Relaxed structures: BaScCuSe3

In BaScCuSe3, one Se atom in 18 (4-fold site) was replaced by Cl, Br or I. All runs used one cell of 36 atoms, in which the atoms and the lattice relaxed.

BaScCuSe3 (Cmcm), relaxed in SOGGA11 (VASP):
{"group": "Cmcm", "cell": {"a": 4.075, "b": 14.022, "c": 10.289}, "sites": [["Ba", "4c", 0, 0.2505, 0.25], ["Cu", "4c", 0, 0.4712, 0.75], ["Sc", "4a", 0, 0, 0], ["Se", "4c", 0, 0.0702, 0.75], ["Se", "8f", 0, 0.3722, 0.5537]]}

Cl substituting for Se (4-fold site) in BaScCuSe3 (Cmcm), 1 in 18, relaxed in r2SCAN (our DFT code):
{"group": "Amm2", "cell": {"a": 10.223, "b": 12.191, "c": 13.974}, "sites": [["Ba", "2a", 0, 0, 0.5811], ["Ba", "2b", 0.5, 0, 0.0777], ["Ba", "4d", 0, 0.1649, 0.0867], ["Ba", "4e", 0.5, 0.1681, 0.5841], ["Cl", "2a", 0, 0, 0.2681], ["Cu", "2a", 0, 0, 0.8653], ["Cu", "2b", 0.5, 0, 0.8009], ["Cu", "4d", 0, 0.1985, 0.3787], ["Cu", "4e", 0.5, 0.1639, 0.2997], ["Sc", "4c", 0.2584, 0, 0.3326], ["Sc", "8f", 0.2499, 0.1655, 0.8325], ["Se", "2b", 0.5, 0, 0.4008], ["Se", "4c", 0.1954, 0, 0.9625], ["Se", "4c", 0.3042, 0, 0.7032], ["Se", "4d", 0, 0.1631, 0.7632], ["Se", "4e", 0.5, 0.1683, 0.8972], ["Se", "8f", 0.1965, 0.1648, 0.461], ["Se", "8f", 0.3021, 0.1641, 0.2039]]}

Cl substituting for Se (4-fold site) in BaScCuSe3 (Cmcm), 1 in 18, relaxed in PBEsol (our DFT code):
{"group": "Amm2", "cell": {"a": 10.071, "b": 12.01, "c": 13.748}, "sites": [["Ba", "2a", 0, 0, 0.5809], ["Ba", "2b", 0.5, 0, 0.0785], ["Ba", "4d", 0, 0.1649, 0.0854], ["Ba", "4e", 0.5, 0.168, 0.585], ["Cl", "2a", 0, 0, 0.2687], ["Cu", "2a", 0, 0, 0.8648], ["Cu", "2b", 0.5, 0, 0.8012], ["Cu", "4d", 0, 0.1942, 0.3765], ["Cu", "4e", 0.5, 0.1637, 0.3], ["Sc", "4c", 0.2576, 0, 0.3329], ["Sc", "8f", 0.2498, 0.1658, 0.8326], ["Se", "2b", 0.5, 0, 0.4024], ["Se", "4c", 0.1962, 0, 0.9642], ["Se", "4c", 0.3032, 0, 0.7016], ["Se", "4d", 0, 0.1635, 0.7617], ["Se", "4e", 0.5, 0.1685, 0.8987], ["Se", "8f", 0.1976, 0.1649, 0.4631], ["Se", "8f", 0.3013, 0.1641, 0.2022]]}

Cl substituting for Se (4-fold site) in BaScCuSe3 (Cmcm), 1 in 18, relaxed in SOGGA11 (VASP):
{"group": "Amm2", "cell": {"a": 10.476, "b": 12.176, "c": 14.404}, "sites": [["Ba", "2a", 0, 0, 0.5777], ["Ba", "2b", 0.5, 0, 0.0912], ["Ba", "4d", 0, 0.1703, 0.0603], ["Ba", "4e", 0.5, 0.1679, 0.597], ["Cl", "2a", 0, 0, 0.2672], ["Cu", "2a", 0, 0, 0.8475], ["Cu", "2b", 0.5, 0, 0.8131], ["Cu", "4d", 0, 0.1711, 0.3585], ["Cu", "4e", 0.5, 0.1653, 0.3131], ["Sc", "4c", 0.2625, 0, 0.3384], ["Sc", "8f", 0.2511, 0.1673, 0.832], ["Se", "2b", 0.5, 0, 0.4133], ["Se", "4c", 0.1862, 0, 0.9524], ["Se", "4c", 0.3118, 0, 0.711], ["Se", "4d", 0, 0.1706, 0.7548], ["Se", "4e", 0.5, 0.1674, 0.9091], ["Se", "8f", 0.1896, 0.1646, 0.4553], ["Se", "8f", 0.3113, 0.1635, 0.2127]]}

Cl substituting for Se (4-fold site) in BaScCuSe3 (Cmcm), 1 in 18, relaxed in HSE06 (our DFT code):
{"group": "Amm2", "cell": {"a": 10.223, "b": 12.186, "c": 13.966}, "sites": [["Ba", "2a", 0, 0, 0.5809], ["Ba", "2b", 0.5, 0, 0.0793], ["Ba", "4d", 0, 0.1653, 0.0843], ["Ba", "4e", 0.5, 0.1679, 0.5856], ["Cl", "2a", 0, 0, 0.2669], ["Cu", "2a", 0, 0, 0.8638], ["Cu", "2b", 0.5, 0, 0.8022], ["Cu", "4d", 0, 0.1933, 0.376], ["Cu", "4e", 0.5, 0.1644, 0.3008], ["Sc", "4c", 0.2587, 0, 0.3332], ["Sc", "8f", 0.2501, 0.1657, 0.8325], ["Se", "2b", 0.5, 0, 0.4027], ["Se", "4c", 0.1966, 0, 0.9622], ["Se", "4c", 0.303, 0, 0.7037], ["Se", "4d", 0, 0.1643, 0.7618], ["Se", "4e", 0.5, 0.1683, 0.8993], ["Se", "8f", 0.1979, 0.1646, 0.4609], ["Se", "8f", 0.3008, 0.164, 0.2042]]}

Br substituting for Se (4-fold site) in BaScCuSe3 (Cmcm), 1 in 18, relaxed in r2SCAN (our DFT code):
{"group": "Amm2", "cell": {"a": 10.27, "b": 12.195, "c": 14.003}, "sites": [["Ba", "2a", 0, 0, 0.5815], ["Ba", "2b", 0.5, 0, 0.0779], ["Ba", "4d", 0, 0.1671, 0.0825], ["Ba", "4e", 0.5, 0.1686, 0.5852], ["Br", "2a", 0, 0, 0.2676], ["Cu", "2a", 0, 0, 0.8641], ["Cu", "2b", 0.5, 0, 0.8011], ["Cu", "4d", 0, 0.1959, 0.3775], ["Cu", "4e", 0.5, 0.1636, 0.3007], ["Sc", "4c", 0.2629, 0, 0.3342], ["Sc", "8f", 0.2502, 0.1655, 0.8324], ["Se", "2b", 0.5, 0, 0.4032], ["Se", "4c", 0.1948, 0, 0.9617], ["Se", "4c", 0.3047, 0, 0.7036], ["Se", "4d", 0, 0.1639, 0.7631], ["Se", "4e", 0.5, 0.1681, 0.8976], ["Se", "8f", 0.1967, 0.165, 0.461], ["Se", "8f", 0.3035, 0.1639, 0.2048]]}

Br substituting for Se (4-fold site) in BaScCuSe3 (Cmcm), 1 in 18, relaxed in PBEsol (our DFT code):
{"group": "Amm2", "cell": {"a": 10.117, "b": 12.014, "c": 13.776}, "sites": [["Ba", "2a", 0, 0, 0.5813], ["Ba", "2b", 0.5, 0, 0.0787], ["Ba", "4d", 0, 0.1671, 0.0812], ["Ba", "4e", 0.5, 0.1686, 0.5862], ["Br", "2a", 0, 0, 0.2677], ["Cu", "2a", 0, 0, 0.8637], ["Cu", "2b", 0.5, 0, 0.8015], ["Cu", "4d", 0, 0.1915, 0.3753], ["Cu", "4e", 0.5, 0.1632, 0.301], ["Sc", "4c", 0.2622, 0, 0.3345], ["Sc", "8f", 0.25, 0.1658, 0.8325], ["Se", "2b", 0.5, 0, 0.4049], ["Se", "4c", 0.1956, 0, 0.9634], ["Se", "4c", 0.3037, 0, 0.702], ["Se", "4d", 0, 0.1643, 0.7617], ["Se", "4e", 0.5, 0.1683, 0.8989], ["Se", "8f", 0.1977, 0.165, 0.463], ["Se", "8f", 0.3025, 0.1639, 0.203]]}

Br substituting for Se (4-fold site) in BaScCuSe3 (Cmcm), 1 in 18, relaxed in SOGGA11 (VASP):
{"group": "Amm2", "cell": {"a": 10.516, "b": 12.197, "c": 14.451}, "sites": [["Ba", "2a", 0, 0, 0.5752], ["Ba", "2b", 0.5, 0, 0.0923], ["Ba", "4d", 0, 0.1705, 0.0591], ["Ba", "4e", 0.5, 0.1681, 0.599], ["Br", "2a", 0, 0, 0.2614], ["Cu", "2a", 0, 0, 0.847], ["Cu", "2b", 0.5, 0, 0.8139], ["Cu", "4d", 0, 0.175, 0.358], ["Cu", "4e", 0.5, 0.1646, 0.3149], ["Sc", "4c", 0.2644, 0, 0.3388], ["Sc", "8f", 0.2514, 0.1669, 0.8321], ["Se", "2b", 0.5, 0, 0.4152], ["Se", "4c", 0.1856, 0, 0.9517], ["Se", "4c", 0.3128, 0, 0.7119], ["Se", "4d", 0, 0.1692, 0.7535], ["Se", "4e", 0.5, 0.1673, 0.9098], ["Se", "8f", 0.189, 0.165, 0.4544], ["Se", "8f", 0.3128, 0.1635, 0.2139]]}

Br substituting for Se (4-fold site) in BaScCuSe3 (Cmcm), 1 in 18, relaxed in HSE06 (our DFT code):
{"group": "Amm2", "cell": {"a": 10.268, "b": 12.188, "c": 13.997}, "sites": [["Ba", "2a", 0, 0, 0.5813], ["Ba", "2b", 0.5, 0, 0.0796], ["Ba", "4d", 0, 0.1675, 0.08], ["Ba", "4e", 0.5, 0.1684, 0.5868], ["Br", "2a", 0, 0, 0.2658], ["Cu", "2a", 0, 0, 0.8625], ["Cu", "2b", 0.5, 0, 0.8025], ["Cu", "4d", 0, 0.1907, 0.3746], ["Cu", "4e", 0.5, 0.1642, 0.3018], ["Sc", "4c", 0.263, 0, 0.3348], ["Sc", "8f", 0.2504, 0.1657, 0.8324], ["Se", "2b", 0.5, 0, 0.4051], ["Se", "4c", 0.1959, 0, 0.9613], ["Se", "4c", 0.3035, 0, 0.704], ["Se", "4d", 0, 0.1651, 0.7617], ["Se", "4e", 0.5, 0.1681, 0.8997], ["Se", "8f", 0.1979, 0.1648, 0.4608], ["Se", "8f", 0.3022, 0.1639, 0.2051]]}

I substituting for Se (4-fold site) in BaScCuSe3 (Cmcm), 1 in 18, relaxed in r2SCAN (our DFT code):
{"group": "Amm2", "cell": {"a": 10.346, "b": 12.206, "c": 14.057}, "sites": [["Ba", "2a", 0, 0, 0.5824], ["Ba", "2b", 0.5, 0, 0.0788], ["Ba", "4d", 0, 0.1706, 0.0753], ["Ba", "4e", 0.5, 0.1692, 0.5869], ["Cu", "2a", 0, 0, 0.8623], ["Cu", "2b", 0.5, 0, 0.8017], ["Cu", "4d", 0, 0.1909, 0.3749], ["Cu", "4e", 0.5, 0.1634, 0.3026], ["I", "2a", 0, 0, 0.2655], ["Sc", "4c", 0.2688, 0, 0.3364], ["Sc", "8f", 0.2508, 0.1655, 0.8323], ["Se", "2b", 0.5, 0, 0.407], ["Se", "4c", 0.1939, 0, 0.9603], ["Se", "4c", 0.3056, 0, 0.7043], ["Se", "4d", 0, 0.165, 0.7631], ["Se", "4e", 0.5, 0.1677, 0.8984], ["Se", "8f", 0.1971, 0.1652, 0.4608], ["Se", "8f", 0.306, 0.1639, 0.2063]]}

I substituting for Se (4-fold site) in BaScCuSe3 (Cmcm), 1 in 18, relaxed in PBEsol (our DFT code):
{"group": "Amm2", "cell": {"a": 10.187, "b": 12.031, "c": 13.83}, "sites": [["Ba", "2a", 0, 0, 0.5817], ["Ba", "2b", 0.5, 0, 0.0795], ["Ba", "4d", 0, 0.1706, 0.0745], ["Ba", "4e", 0.5, 0.1693, 0.5878], ["Cu", "2a", 0, 0, 0.8619], ["Cu", "2b", 0.5, 0, 0.8019], ["Cu", "4d", 0, 0.1881, 0.3736], ["Cu", "4e", 0.5, 0.1627, 0.3029], ["I", "2a", 0, 0, 0.2651], ["Sc", "4c", 0.2682, 0, 0.3366], ["Sc", "8f", 0.2506, 0.1657, 0.8323], ["Se", "2b", 0.5, 0, 0.4089], ["Se", "4c", 0.1947, 0, 0.962], ["Se", "4c", 0.3046, 0, 0.7026], ["Se", "4d", 0, 0.1653, 0.7617], ["Se", "4e", 0.5, 0.168, 0.8995], ["Se", "8f", 0.1982, 0.1652, 0.4627], ["Se", "8f", 0.3048, 0.1638, 0.2046]]}

I substituting for Se (4-fold site) in BaScCuSe3 (Cmcm), 1 in 18, relaxed in SOGGA11 (VASP):
{"group": "Amm2", "cell": {"a": 10.582, "b": 12.218, "c": 14.498}, "sites": [["Ba", "2a", 0, 0, 0.5722], ["Ba", "2b", 0.5, 0, 0.0933], ["Ba", "4d", 0, 0.1703, 0.0577], ["Ba", "4e", 0.5, 0.1684, 0.6013], ["Cu", "2a", 0, 0, 0.8473], ["Cu", "2b", 0.5, 0, 0.8153], ["Cu", "4d", 0, 0.1788, 0.3576], ["Cu", "4e", 0.5, 0.1646, 0.3165], ["I", "2a", 0, 0, 0.2529], ["Sc", "4c", 0.2683, 0, 0.3392], ["Sc", "8f", 0.2517, 0.1663, 0.8324], ["Se", "2b", 0.5, 0, 0.4171], ["Se", "4c", 0.1851, 0, 0.9511], ["Se", "4c", 0.3143, 0, 0.7129], ["Se", "4d", 0, 0.1673, 0.7528], ["Se", "4e", 0.5, 0.1673, 0.9106], ["Se", "8f", 0.1884, 0.1651, 0.4532], ["Se", "8f", 0.3146, 0.1637, 0.2151]]}

I substituting for Se (4-fold site) in BaScCuSe3 (Cmcm), 1 in 18, relaxed in HSE06 (our DFT code):
{"group": "Amm2", "cell": {"a": 10.34, "b": 12.203, "c": 14.056}, "sites": [["Ba", "2a", 0, 0, 0.582], ["Ba", "2b", 0.5, 0, 0.0806], ["Ba", "4d", 0, 0.1707, 0.073], ["Ba", "4e", 0.5, 0.1691, 0.5886], ["Cu", "2a", 0, 0, 0.8604], ["Cu", "2b", 0.5, 0, 0.8032], ["Cu", "4d", 0, 0.1873, 0.3728], ["Cu", "4e", 0.5, 0.1641, 0.3038], ["I", "2a", 0, 0, 0.263], ["Sc", "4c", 0.2685, 0, 0.337], ["Sc", "8f", 0.251, 0.1657, 0.8322], ["Se", "2b", 0.5, 0, 0.4088], ["Se", "4c", 0.1951, 0, 0.9598], ["Se", "4c", 0.3044, 0, 0.7047], ["Se", "4d", 0, 0.1661, 0.7615], ["Se", "4e", 0.5, 0.1677, 0.9006], ["Se", "8f", 0.1981, 0.165, 0.4606], ["Se", "8f", 0.3047, 0.1638, 0.2068]]}
